Relaxed structures: R-3m LiCoO2(0001) on I-42d CuGaSe2(103)

8 cells of LiCoO2(0001) on 1 of CuGaSe2(103), with [11-20] along [010]; the film is strained by +3.4% and −0.2% in the plane and −1.0% along its normal. The learned potential PET-MAD placed the film on the substrate, for up to three pairs of terminations. DFT then relaxed up to 6 Å on each side of the interface, with the rest of the substrate held and the rest of the film rigid, and the same atoms of each slab alone.

The interface (32 Co, 16 Cu, 16 Ga, 32 Li, 64 O and 32 Se atoms), relaxed in r2SCAN+rVV10:
192
Lattice="5.5943 0 0 -2.7971 10.0444 0 0 0 57.6" pbc="T T F"
Se 4.053 0.865 7.004
Se 1.378 7.05 7.848
Ga 2.309 9.265 8.095
Se 1.384 3.21 8.756
Ga 2.435 5.297 9.012
Cu 2.961 1.285 9.059
Se -1.388 9.44 9.572
Cu 0.094 7.519 9.843
Se -1.287 5.599 10.417
Ga 0.019 3.526 10.712
Se 4.153 1.66 11.127
Ga 2.824 9.808 11.517
Se 1.391 7.875 11.863
Cu 2.785 5.951 12.251
Se 1.42 4.018 12.664
Cu 2.797 2.091 13.048
Se 1.399 0.182 13.444
Ga 0 8.282 13.817
Se -1.42 6.355 14.201
Ga 0 4.428 14.586
Se 4.196 2.483 14.958
Cu 0 0.574 15.354
Se 1.42 8.691 15.739
Cu 2.797 6.765 16.123
Se 1.399 4.856 16.519
Ga 2.797 2.911 16.891
Se 1.377 0.984 17.276
Ga 0 9.101 17.66
Se -1.399 7.157 18.033
Cu 0 5.248 18.429
Se 4.217 3.321 18.813
Cu 0 1.394 19.197
Se 1.399 9.53 19.593
Ga 2.797 7.585 19.966
Se 1.377 5.658 20.35
Ga 2.797 3.731 20.735
Se 1.399 1.786 21.107
Cu 0 9.921 21.503
Se -1.377 7.995 21.888
Cu 0 6.068 22.272
Se 4.196 4.159 22.668
Ga 0 2.214 23.041
Se 4.174 0.287 23.425
Ga 2.797 8.405 23.809
Se 1.399 6.46 24.182
Cu 2.797 4.551 24.578
Se 1.42 2.624 24.962
Cu 2.797 0.697 25.346
Se -1.399 8.832 25.743
Ga 0.026 6.89 26.143
Se 4.165 4.98 26.501
Ga 0.002 3.073 26.885
Se 4.175 1.123 27.221
Cu 2.72 9.222 27.67
Se 1.476 7.225 28.025
Cu 3.062 5.444 28.608
Se 1.428 3.579 28.787
Ga 2.69 1.542 29.142
Se -1.452 9.621 29.56
Cu -0.483 3.935 30.157
Ga 0.323 7.926 30.153
Cu 1.925 9.802 30.361
Se -1.295 6.069 30.586
Se 4.075 1.976 31.009
Li 2.838 5.842 32.83
Li -0.03 0.813 32.889
Li 2.793 0.809 32.883
Li -0.048 5.782 32.87
O 1.388 4.99 33.916
O 4.176 4.977 33.949
O -1.416 10.019 33.921
O 1.382 10.008 33.939
O -0.014 2.41 33.995
O 2.775 2.409 34.016
O -0.013 7.427 33.97
O 2.779 7.43 33.974
Co -0.015 4.094 34.907
Co 2.779 4.095 34.909
Co -1.415 6.62 34.944
Co 1.384 6.621 34.937
Co -0.017 9.114 34.897
Co 2.781 9.114 34.899
Co 1.38 1.599 34.961
Co 4.18 1.598 34.959
O -0.018 0.719 35.948
O 2.78 0.719 35.946
O 1.38 3.273 35.932
O 4.181 3.273 35.932
O -0.013 5.751 35.938
O 2.779 5.754 35.941
O -1.414 8.291 35.915
O 1.382 8.289 35.915
Li -0.016 2.438 37.224
Li 2.779 2.438 37.223
Li 1.381 4.948 37.207
Li 4.18 4.947 37.206
Li -0.016 7.456 37.214
Li 2.78 7.455 37.214
Li -1.415 9.963 37.207
Li 1.382 9.964 37.207
O 1.382 1.627 38.514
O 4.179 1.627 38.514
O -0.017 4.138 38.514
O 2.781 4.138 38.514
O -1.415 6.649 38.514
O 1.382 6.649 38.514
O -0.017 9.16 38.514
O 2.781 9.16 38.514
Co -0.016 0.775 39.516
Co 2.781 0.775 39.516
Co 1.382 3.286 39.516
Co 4.179 3.286 39.516
Co -0.016 5.798 39.516
Co 2.781 5.798 39.516
Co -1.415 8.309 39.516
Co 1.382 8.309 39.516
O -0.017 2.436 40.519
O 2.78 2.436 40.519
O 1.382 4.947 40.519
O 4.179 4.947 40.519
O -0.017 7.458 40.519
O 2.78 7.458 40.519
O -1.415 9.969 40.519
O 1.382 9.969 40.519
Li 1.382 1.612 41.804
Li 4.179 1.612 41.804
Li -0.017 4.123 41.804
Li 2.78 4.123 41.804
Li -1.415 6.635 41.804
Li 1.382 6.635 41.804
Li -0.017 9.146 41.804
Li 2.78 9.146 41.804
O -0.017 0.79 43.087
O 2.781 0.79 43.087
O 1.382 3.301 43.087
O 4.179 3.301 43.087
O -0.017 5.812 43.087
O 2.781 5.812 43.087
O -1.415 8.323 43.087
O 1.382 8.323 43.087
Co -0.016 2.449 44.09
Co 2.781 2.449 44.09
Co 1.382 4.96 44.09
Co 4.179 4.96 44.09
Co -0.016 7.472 44.09
Co 2.781 7.472 44.09
Co -1.415 9.983 44.09
Co 1.382 9.983 44.09
O 1.382 1.599 45.092
O 4.179 1.599 45.092
O -0.017 4.11 45.092
O 2.78 4.11 45.092
O -1.415 6.621 45.092
O 1.382 6.621 45.092
O -0.017 9.132 45.092
O 2.78 9.132 45.092
Li -0.015 0.791 46.403
Li 2.782 0.791 46.403
Li 1.382 3.303 46.391
Li 4.179 3.303 46.391
Li -0.015 5.814 46.403
Li 2.782 5.814 46.403
Li -1.415 8.325 46.391
Li 1.382 8.325 46.391
O 1.381 0.005 47.688
O 4.178 0.005 47.688
O -0.018 2.475 47.707
O 2.779 2.475 47.707
O 1.381 5.028 47.688
O 4.178 5.028 47.688
O -0.018 7.497 47.707
O 2.779 7.497 47.707
Co 1.38 1.656 48.723
Co 4.178 1.656 48.723
Co -0.018 4.145 48.664
Co 2.78 4.145 48.664
Co -1.417 6.678 48.723
Co 1.38 6.678 48.723
Co -0.018 9.167 48.664
Co 2.78 9.167 48.664
O -0.018 0.762 49.716
O 2.779 0.762 49.716
O 1.38 3.331 49.655
O 4.178 3.331 49.655
O -0.018 5.784 49.716
O 2.779 5.784 49.716
O -1.417 8.353 49.655
O 1.38 8.353 49.655
Li 1.381 4.931 50.586
Li 4.178 4.931 50.586
Li -1.416 9.953 50.586
Li 1.381 9.953 50.586

The strained slab of R-3m LiCoO2(0001) alone (32 Co, 32 Li and 64 O atoms), relaxed in r2SCAN+rVV10:
128
Lattice="5.5943 0 0 -2.7971 10.0444 0 0 0 30.72" pbc="T T F"
Li -0.019 0.814 6.583
Li 2.778 0.814 6.583
Li -0.019 5.836 6.583
Li 2.778 5.836 6.583
O -0.019 2.425 7.509
O 2.778 2.425 7.51
O 1.38 4.994 7.456
O 4.177 4.994 7.456
O -0.019 7.447 7.51
O 2.778 7.447 7.509
O -1.417 10.017 7.456
O 1.379 10.017 7.456
Co 1.379 1.614 8.504
Co 4.177 1.614 8.504
Co -0.019 4.099 8.457
Co 2.778 4.099 8.457
Co -1.418 6.636 8.504
Co 1.38 6.636 8.504
Co -0.019 9.121 8.457
Co 2.778 9.121 8.457
O -0.019 0.734 9.493
O 2.778 0.734 9.493
O 1.38 3.28 9.472
O 4.177 3.28 9.472
O -0.019 5.756 9.493
O 2.778 5.756 9.493
O -1.418 8.303 9.472
O 1.38 8.302 9.472
Li 2.776 2.449 10.785
Li -0.02 2.452 10.786
Li 1.379 4.965 10.77
Li 4.176 4.965 10.769
Li -0.02 7.471 10.785
Li 2.777 7.473 10.786
Li -1.418 9.986 10.769
Li 1.379 9.987 10.77
O 1.379 1.643 12.071
O 4.176 1.643 12.071
O -0.019 4.154 12.071
O 2.778 4.154 12.071
O -1.418 6.666 12.071
O 1.379 6.666 12.071
O -0.019 9.177 12.071
O 2.778 9.177 12.071
Co -0.019 0.792 13.074
Co 2.778 0.792 13.074
Co 1.379 3.303 13.074
Co 4.176 3.303 13.074
Co -0.019 5.814 13.074
Co 2.778 5.814 13.074
Co -1.418 8.325 13.074
Co 1.379 8.325 13.074
O -0.02 2.452 14.076
O 2.778 2.452 14.076
O 1.379 4.963 14.076
O 4.176 4.963 14.076
O -0.02 7.474 14.076
O 2.778 7.474 14.076
O -1.418 9.986 14.076
O 1.379 9.986 14.076
Li 1.379 1.629 15.361
Li 4.176 1.629 15.361
Li -0.019 4.14 15.361
Li 2.778 4.14 15.361
Li -1.418 6.651 15.361
Li 1.379 6.651 15.361
Li -0.019 9.162 15.361
Li 2.778 9.162 15.361
O -0.019 0.806 16.644
O 2.778 0.806 16.644
O 1.379 3.317 16.644
O 4.176 3.317 16.644
O -0.019 5.829 16.644
O 2.778 5.829 16.644
O -1.418 8.34 16.644
O 1.379 8.34 16.644
Co -0.019 2.466 17.647
Co 2.778 2.466 17.647
Co 1.379 4.977 17.647
Co 4.176 4.977 17.647
Co -0.019 7.488 17.647
Co 2.778 7.488 17.647
Co -1.418 9.999 17.647
Co 1.379 9.999 17.647
O 1.379 1.615 18.649
O 4.176 1.615 18.649
O -0.02 4.126 18.649
O 2.778 4.126 18.649
O -1.418 6.637 18.649
O 1.379 6.637 18.649
O -0.02 9.149 18.649
O 2.778 9.149 18.649
Li 1.379 3.32 19.948
Li 4.177 3.32 19.948
Li -1.418 8.342 19.948
Li 1.379 8.342 19.948
Li -0.018 0.808 19.96
Li 2.779 0.808 19.96
Li -0.018 5.83 19.96
Li 2.779 5.83 19.96
O 1.378 0.022 21.245
O 4.175 0.022 21.245
O 1.378 5.044 21.245
O 4.175 5.044 21.245
O -0.021 2.491 21.264
O 2.776 2.491 21.264
O -0.021 7.513 21.264
O 2.776 7.513 21.264
Co -0.02 4.162 22.221
Co 2.777 4.162 22.221
Co -0.02 9.184 22.221
Co 2.777 9.184 22.221
Co 1.378 1.673 22.279
Co 4.175 1.673 22.279
Co -1.419 6.695 22.279
Co 1.378 6.695 22.279
O 1.378 3.347 23.212
O 4.175 3.347 23.212
O -1.42 8.37 23.212
O 1.378 8.37 23.212
O -0.021 0.779 23.273
O 2.776 0.779 23.273
O -0.021 5.801 23.273
O 2.776 5.801 23.273
Li 1.378 4.948 24.143
Li 4.175 4.948 24.143
Li -1.419 9.97 24.143
Li 1.378 9.97 24.143

The interface (32 Co, 16 Cu, 16 Ga, 32 Li, 64 O and 32 Se atoms), relaxed in r2SCAN+rVV10:
192
Lattice="5.5943 0 0 -2.7971 10.0444 0 0 0 57.6" pbc="T T F"
Se -1.743 9.321 6.908
Se -1.509 5.571 7.547
Cu 2.649 0.664 7.619
Cu -0.469 7.651 8.015
Ga -0.432 3.937 8.717
Se 4.246 1.71 8.815
Ga 2.873 9.735 9.019
Se 1.408 7.808 9.448
Cu 3.032 5.923 9.662
Se 1.428 4.074 10.22
Cu 2.714 2.082 10.653
Se 1.384 0.133 11.032
Ga 0.028 8.256 11.378
Se -1.431 6.341 11.759
Ga 0 4.428 12.163
Se 4.196 2.483 12.535
Cu 0 0.574 12.932
Se 1.42 8.691 13.316
Cu 2.797 6.765 13.7
Se 1.399 4.856 14.096
Ga 2.797 2.911 14.469
Se 1.377 0.984 14.853
Ga 0 9.101 15.237
Se -1.399 7.157 15.61
Cu 0 5.248 16.006
Se 4.217 3.321 16.39
Cu 0 1.394 16.775
Se 1.399 9.53 17.171
Ga 2.797 7.585 17.543
Se 1.377 5.658 17.928
Ga 2.797 3.731 18.312
Se 1.399 1.786 18.684
Cu 0 9.921 19.081
Se -1.377 7.995 19.465
Cu 0 6.068 19.849
Se 4.196 4.159 20.245
Ga 0 2.214 20.618
Se 4.174 0.287 21.002
Ga 2.797 8.405 21.387
Se 1.399 6.46 21.759
Cu 2.797 4.551 22.155
Se 1.42 2.624 22.54
Cu 2.797 0.697 22.924
Se -1.399 8.832 23.32
Ga 0 6.888 23.692
Se 4.174 4.961 24.077
Ga 0 3.034 24.461
Se 4.196 1.089 24.834
Cu 2.797 9.225 25.23
Se 1.402 7.321 25.63
Cu 2.8 5.404 26.113
Se 1.43 3.418 26.4
Ga 2.858 1.5 26.787
Se -1.455 9.682 27.116
Ga -0.036 7.814 27.587
Se -1.247 5.715 27.931
Cu 0.287 3.948 28.474
Se 4.251 1.968 28.734
Ga 2.065 5.832 28.787
Cu 2.688 9.918 29.051
Se 1.325 8.019 29.534
Ga 2.369 2.05 30.261
Se 1.45 4.193 30.623
Se 1.464 0.062 30.848
Li -0.028 4.729 33.01
Li 2.732 4.755 33.026
Li -0.068 9.73 33.009
Li 2.783 9.811 32.98
O 1.348 3.902 34.022
O 4.143 3.908 33.996
O -1.455 8.923 34.038
O 1.353 8.937 34.01
O -0.056 1.334 34.077
O 2.749 1.328 34.068
O -0.052 6.348 34.056
O 2.744 6.353 34.059
Co 1.346 0.519 35.042
Co 4.144 0.52 35.042
Co -0.053 3.011 34.995
Co 2.746 3.01 34.992
Co -1.451 5.543 35.034
Co 1.346 5.542 35.039
Co -0.051 8.033 34.993
Co 2.744 8.036 34.994
O 1.347 2.192 36.013
O 4.142 2.192 36.014
O -0.055 4.669 36.029
O 2.746 4.668 36.029
O -1.45 7.206 36.01
O 1.345 7.207 36.01
O -0.052 9.687 36.033
O 2.744 9.689 36.036
Li -0.056 1.353 37.31
Li 2.743 1.354 37.31
Li 1.344 3.866 37.295
Li 4.141 3.867 37.295
Li -0.055 6.375 37.306
Li 2.742 6.375 37.306
Li -1.453 8.886 37.296
Li 1.344 8.885 37.296
O 1.344 0.545 38.603
O 4.141 0.545 38.603
O -0.055 3.056 38.603
O 2.742 3.056 38.603
O -1.453 5.567 38.603
O 1.344 5.567 38.603
O -0.055 8.078 38.603
O 2.742 8.078 38.603
Co 1.344 2.204 39.605
Co 4.141 2.204 39.605
Co -0.055 4.716 39.605
Co 2.743 4.716 39.605
Co -1.453 7.227 39.605
Co 1.344 7.227 39.605
Co -0.055 9.738 39.605
Co 2.742 9.738 39.605
O -0.055 1.354 40.608
O 2.742 1.354 40.608
O 1.344 3.865 40.608
O 4.141 3.865 40.608
O -0.055 6.376 40.608
O 2.742 6.376 40.608
O -1.454 8.887 40.608
O 1.344 8.887 40.608
Li 1.344 0.53 41.893
Li 4.141 0.53 41.893
Li -0.055 3.042 41.893
Li 2.742 3.042 41.893
Li -1.454 5.553 41.893
Li 1.344 5.553 41.893
Li -0.055 8.064 41.893
Li 2.742 8.064 41.893
O 1.344 2.219 43.176
O 4.141 2.219 43.176
O -0.055 4.73 43.176
O 2.742 4.73 43.176
O -1.453 7.241 43.176
O 1.344 7.241 43.176
O -0.055 9.752 43.176
O 2.742 9.752 43.176
Co -0.055 1.367 44.179
Co 2.742 1.367 44.179
Co 1.344 3.879 44.179
Co 4.141 3.879 44.179
Co -0.055 6.39 44.179
Co 2.742 6.39 44.179
Co -1.453 8.901 44.179
Co 1.344 8.901 44.179
O 1.344 0.517 45.181
O 4.141 0.517 45.181
O -0.055 3.028 45.181
O 2.742 3.028 45.181
O -1.454 5.539 45.181
O 1.344 5.539 45.181
O -0.055 8.05 45.181
O 2.742 8.05 45.181
Li 1.344 2.221 46.48
Li 4.141 2.221 46.48
Li -0.054 4.732 46.492
Li 2.743 4.732 46.492
Li -1.453 7.243 46.48
Li 1.344 7.243 46.48
Li -0.054 9.754 46.492
Li 2.743 9.754 46.492
O -0.056 1.393 47.796
O 2.741 1.393 47.796
O 1.343 3.946 47.777
O 4.14 3.946 47.777
O -0.056 6.415 47.796
O 2.741 6.415 47.796
O -1.455 8.968 47.777
O 1.342 8.968 47.777
Co 1.342 0.574 48.812
Co 4.139 0.574 48.812
Co -0.056 3.063 48.753
Co 2.741 3.063 48.753
Co -1.455 5.596 48.812
Co 1.342 5.596 48.812
Co -0.056 8.085 48.753
Co 2.741 8.085 48.753
O 1.342 2.249 49.744
O 4.139 2.249 49.744
O -1.455 7.271 49.744
O 1.342 7.271 49.744
O -0.057 4.702 49.805
O 2.741 4.702 49.805
O -0.057 9.725 49.805
O 2.741 9.725 49.805
Li 1.343 3.849 50.675
Li 4.14 3.849 50.675
Li -1.454 8.871 50.675
Li 1.343 8.871 50.675
